Relaxed structures: P6/mmm TaB2(10-11) on Fm-3m TbAs(100)

9 cells of TaB2(10-11) on 7 of TbAs(100), with [1-210] along [01-3]; the film is strained by +1.7% and −1.1% in the plane and +0.2% along its normal. The learned potential PET-MAD placed the film on the substrate, for up to three pairs of terminations. DFT then relaxed up to 6 Å on each side of the interface, with the rest of the substrate held and the rest of the film rigid, and the same atoms of each slab alone.

The interface (28 As, 108 B, 54 Ta and 28 Tb atoms), relaxed in r2SCAN+rVV10:
218
Lattice="4.1182 8.2364 0 -12.3546 4.1182 0 0 0 35.84" pbc="T T F"
As -0.001 0.005 6.907
As -8.237 4.123 6.907
As -4.119 4.123 6.907
As -0.001 4.123 6.907
As -8.237 8.241 6.907
As -4.119 8.241 6.907
As -0.001 8.241 6.907
Tb -6.18 2.065 7.047
Tb -2.062 2.065 7.047
Tb -10.298 6.183 7.047
Tb -6.18 6.183 7.047
Tb -2.062 6.183 7.047
Tb 2.056 6.183 7.047
Tb -6.18 10.301 7.047
Tb 0 0.003 9.84
Tb -8.237 4.122 9.84
Tb -4.119 4.122 9.84
Tb 0 4.122 9.84
Tb -8.237 8.24 9.84
Tb -4.119 8.24 9.84
Tb 0 8.24 9.84
As -6.18 2.062 9.869
As -2.062 2.062 9.869
As -10.298 6.181 9.869
As -6.18 6.181 9.869
As -2.062 6.181 9.869
As 2.056 6.181 9.869
As -6.18 10.299 9.869
Tb -6.177 2.063 12.727
Tb -2.068 2.07 12.712
As -8.232 4.135 12.729
As -4.139 4.15 12.734
Tb -10.316 6.188 12.748
Tb -6.194 6.194 12.717
As -4.125 8.226 12.74
As -0.02 8.223 12.695
Tb -6.172 10.272 12.746
As -8.239 12.338 12.681
As -0.018 4.123 12.763
Tb 2.046 6.15 12.753
Tb -2.075 6.181 12.753
As -8.242 8.22 12.78
Tb -8.314 4.063 15.536
Tb 0.002 8.167 15.505
Tb -8.288 12.239 15.461
As -2.139 1.979 15.552
Tb -4.183 4.065 15.558
Tb -4.117 8.276 15.606
As -6.106 2.064 15.69
Tb -0.23 4.037 15.667
As 2.022 6.13 15.705
Tb -8.381 8.189 15.693
As -6.123 10.276 15.652
As -10.512 6.144 15.783
As -2.159 6.168 15.846
As -6.282 6.181 16.043
B -2.035 2.514 17.73
B -6.654 2.969 17.831
B -9.767 6.149 17.848
B -5.196 5.702 17.921
B -7.141 11.689 18.014
B -0.639 5.271 18.079
B 0.633 8.047 18.065
B -3.921 8.476 18.109
B -8.458 8.924 18.117
Ta 0.177 1.489 18.378
Ta -4.488 1.925 18.372
B -0.835 3.63 18.438
Ta 1.54 4.265 18.432
Ta -3.007 4.727 18.392
Ta -7.598 5.152 18.407
Ta 2.853 6.946 18.352
Ta -1.715 7.415 18.389
Ta -6.274 7.875 18.419
Ta -4.953 10.6 18.361
B -2.22 0.917 18.485
B -5.417 4.085 18.492
B -9.983 4.543 18.504
B 0.515 6.412 18.549
B -8.638 7.291 18.537
B -4.06 6.845 18.574
B -2.707 9.604 18.554
B -7.273 10.058 18.561
B -1.196 0.431 20.003
B 0.182 3.154 20.016
B -4.389 3.613 19.987
B -8.972 4.066 20.008
B -7.598 6.813 20.045
B -1.66 9.126 20.036
B 1.556 5.917 20.056
B -3.027 6.366 20.051
B -6.23 9.576 20.058
Ta -2.182 2.592 20.386
Ta -6.777 3.047 20.405
Ta -0.793 5.324 20.415
Ta -5.376 5.777 20.418
Ta -9.952 6.239 20.407
Ta 0.55 8.091 20.399
Ta -4.02 8.537 20.413
Ta -8.569 8.985 20.413
Ta -7.233 11.741 20.4
B 0.014 1.553 20.72
B -4.564 2.014 20.721
B 1.384 4.291 20.728
B -3.189 4.749 20.727
B -7.77 5.205 20.738
B 2.761 7.048 20.717
B -1.816 7.499 20.725
B -6.392 7.949 20.736
B -5.021 10.701 20.731
B -3.527 1.52 22.114
B -2.157 4.253 22.113
B -6.732 4.711 22.115
B -11.308 5.174 22.112
B -0.784 7.004 22.119
B -5.36 7.459 22.121
B -9.94 7.917 22.121
B -3.987 10.213 22.125
B -8.563 10.668 22.123
Ta -1.331 0.481 22.468
Ta 0.056 3.223 22.473
Ta -4.519 3.681 22.471
Ta -9.111 4.142 22.474
Ta 1.428 5.973 22.472
Ta -3.15 6.428 22.476
Ta -7.719 6.883 22.475
Ta -1.781 9.172 22.473
Ta -6.351 9.633 22.48
B -2.328 2.645 22.806
B -6.903 3.103 22.806
B -0.955 5.391 22.806
B -5.531 5.848 22.806
B -10.106 6.306 22.806
B 0.418 8.136 22.806
B -4.158 8.594 22.806
B -8.734 9.052 22.806
B -7.361 11.797 22.806
B -1.305 2.165 24.192
B -5.881 2.623 24.192
B 0.068 4.91 24.192
B -4.508 5.368 24.192
B -9.084 5.826 24.192
B 1.44 7.656 24.192
B -3.135 8.113 24.192
B -7.711 8.571 24.192
B -6.339 11.316 24.192
Ta -3.685 1.591 24.537
Ta -2.312 4.337 24.537
Ta -6.888 4.794 24.537
Ta -11.464 5.252 24.537
Ta -0.94 7.082 24.537
Ta -5.515 7.54 24.537
Ta -10.091 7.997 24.537
Ta -4.143 10.285 24.537
Ta -8.718 10.743 24.537
B -1.484 0.556 24.883
B -0.111 3.301 24.883
B -4.687 3.759 24.883
B -9.263 4.216 24.883
B 1.261 6.046 24.883
B -3.314 6.504 24.883
B -7.89 6.962 24.883
B -1.942 9.249 24.883
B -6.518 9.707 24.883
B 0.939 2.814 26.269
B -3.637 3.271 26.269
B -8.212 3.729 26.269
B 2.312 5.559 26.269
B -2.264 6.017 26.269
B -6.84 6.474 26.269
B 3.685 8.305 26.269
B -0.891 8.762 26.269
B -5.467 9.22 26.269
Ta -1.437 2.236 26.598
Ta -6.012 2.694 26.598
Ta -0.064 4.981 26.598
Ta -4.64 5.439 26.598
Ta -9.215 5.897 26.598
Ta 1.309 7.727 26.598
Ta -3.267 8.184 26.598
Ta -7.843 8.642 26.598
Ta -6.47 11.387 26.598
B -3.786 1.647 26.95
B -2.413 4.393 26.95
B -6.989 4.85 26.95
B -11.565 5.308 26.95
B -1.04 7.138 26.95
B -5.616 7.596 26.95
B -10.192 8.053 26.95
B -4.243 10.341 26.95
B -8.819 10.799 26.95
Ta 0.813 2.882 28.586
Ta -3.763 3.34 28.586
Ta -8.338 3.798 28.586
Ta 2.186 5.628 28.586
Ta -2.39 6.086 28.586
Ta -6.966 6.543 28.586
Ta 3.559 8.373 28.586
Ta -1.017 8.831 28.586
Ta -5.593 9.289 28.586
B -2.774 1.175 28.651
B -1.401 3.921 28.651
B -5.977 4.378 28.651
B -10.553 4.836 28.651
B -0.028 6.666 28.651
B -4.604 7.124 28.651
B -9.18 7.581 28.651
B -3.231 9.869 28.651
B -7.807 10.327 28.651
B -1.501 2.266 28.992
B -6.077 2.724 28.992
B -0.129 5.011 28.992
B -4.704 5.469 28.992
B -9.28 5.926 28.992
B 1.244 7.757 28.992
B -3.332 8.214 28.992
B -7.907 8.672 28.992
B -6.535 11.417 28.992

The strained slab of P6/mmm TaB2(10-11) alone (108 B and 54 Ta atoms), relaxed in r2SCAN+rVV10:
162
Lattice="4.1182 8.2364 0 -12.3546 4.1182 0 0 0 24" pbc="T T F"
B -2.142 2.571 6.491
B -6.717 3.029 6.492
B -0.769 5.317 6.491
B -5.345 5.774 6.492
B -9.92 6.232 6.492
B 0.604 8.062 6.492
B -3.972 8.52 6.492
B -8.548 8.977 6.492
B -7.175 11.723 6.491
B -2.26 0.924 6.78
B -0.887 3.67 6.762
B -5.463 4.128 6.788
B -10.038 4.585 6.767
B 0.486 6.416 6.785
B -4.09 6.873 6.776
B -8.666 7.331 6.791
B -2.717 9.619 6.774
B -7.293 10.076 6.772
Ta 0.096 1.506 6.918
Ta -4.481 1.962 6.919
Ta 1.467 4.25 6.919
Ta -3.106 4.708 6.918
Ta -7.684 5.165 6.919
Ta 2.842 6.996 6.919
Ta -1.735 7.454 6.919
Ta -6.31 7.912 6.919
Ta -4.938 10.658 6.918
B -1.239 0.445 8.556
B 0.134 3.19 8.557
B -4.443 3.648 8.555
B -9.018 4.105 8.557
B 1.506 5.935 8.556
B -3.07 6.393 8.556
B -7.646 6.851 8.555
B -1.697 9.138 8.556
B -6.272 9.596 8.556
Ta -2.217 2.605 8.906
Ta -6.793 3.063 8.906
Ta -0.844 5.351 8.906
Ta -5.42 5.808 8.906
Ta -9.995 6.266 8.906
Ta 0.529 8.096 8.906
Ta -4.047 8.554 8.906
Ta -8.623 9.011 8.906
Ta -7.25 11.757 8.906
B -0.014 1.566 9.221
B -4.59 2.024 9.222
B 1.358 4.312 9.222
B -3.217 4.769 9.221
B -7.793 5.227 9.222
B 2.732 7.057 9.221
B -1.845 7.515 9.222
B -6.42 7.973 9.221
B -5.047 10.718 9.221
B -3.544 1.525 10.618
B -2.171 4.27 10.618
B -6.747 4.728 10.618
B -11.323 5.185 10.618
B -0.798 7.016 10.618
B -5.374 7.473 10.618
B -9.95 7.931 10.618
B -4.001 10.219 10.618
B -8.577 10.677 10.618
Ta -1.335 0.493 10.974
Ta 0.038 3.238 10.974
Ta -4.538 3.696 10.974
Ta -9.113 4.154 10.974
Ta 1.411 5.984 10.974
Ta -3.165 6.441 10.974
Ta -7.741 6.899 10.974
Ta -1.792 9.187 10.974
Ta -6.368 9.645 10.974
B -2.346 2.659 11.308
B -6.922 3.117 11.308
B -0.974 5.404 11.308
B -5.55 5.862 11.308
B -10.125 6.319 11.308
B 0.399 8.15 11.308
B -4.177 8.607 11.308
B -8.753 9.065 11.308
B -7.38 11.81 11.308
B -1.324 2.178 12.694
B -5.9 2.636 12.694
B 0.049 4.924 12.694
B -4.527 5.381 12.694
B -9.103 5.839 12.694
B 1.421 7.669 12.694
B -3.154 8.127 12.694
B -7.73 8.585 12.694
B -6.358 11.33 12.694
Ta -3.704 1.605 13.039
Ta -2.331 4.35 13.039
Ta -6.907 4.808 13.039
Ta -11.483 5.265 13.039
Ta -0.959 7.096 13.039
Ta -5.534 7.553 13.039
Ta -10.11 8.011 13.039
Ta -4.162 10.299 13.039
Ta -8.737 10.756 13.039
B -1.503 0.569 13.385
B -0.13 3.314 13.385
B -4.706 3.772 13.385
B -9.282 4.23 13.385
B 1.242 6.06 13.385
B -3.333 6.518 13.385
B -7.909 6.975 13.385
B -1.961 9.263 13.385
B -6.537 9.72 13.385
B 0.92 2.827 14.771
B -3.656 3.285 14.771
B -8.231 3.743 14.771
B 2.293 5.573 14.771
B -2.283 6.03 14.771
B -6.859 6.488 14.771
B 3.666 8.318 14.771
B -0.91 8.776 14.771
B -5.486 9.233 14.771
Ta -1.456 2.249 15.1
Ta -6.031 2.707 15.1
Ta -0.083 4.995 15.1
Ta -4.659 5.452 15.1
Ta -9.234 5.91 15.1
Ta 1.29 7.74 15.1
Ta -3.286 8.198 15.1
Ta -7.862 8.656 15.1
Ta -6.489 11.401 15.1
B -3.805 1.661 15.452
B -2.432 4.406 15.452
B -7.008 4.864 15.452
B -11.584 5.321 15.452
B -1.059 7.152 15.452
B -5.635 7.609 15.452
B -10.211 8.067 15.452
B -4.262 10.355 15.452
B -8.838 10.812 15.452
Ta 0.794 2.896 17.088
Ta -3.781 3.354 17.088
Ta -8.357 3.811 17.088
Ta 2.167 5.641 17.088
Ta -2.409 6.099 17.088
Ta -6.984 6.557 17.088
Ta 3.54 8.387 17.088
Ta -1.036 8.845 17.088
Ta -5.612 9.302 17.088
B -2.793 1.189 17.153
B -1.42 3.934 17.153
B -5.996 4.392 17.153
B -10.572 4.849 17.153
B -0.047 6.68 17.153
B -4.623 7.137 17.153
B -9.199 7.595 17.153
B -3.25 9.883 17.153
B -7.826 10.34 17.153
B -1.52 2.279 17.494
B -6.096 2.737 17.494
B -0.148 5.025 17.494
B -4.723 5.482 17.494
B -9.299 5.94 17.494
B 1.225 7.77 17.494
B -3.351 8.228 17.494
B -7.926 8.685 17.494
B -6.554 11.431 17.494
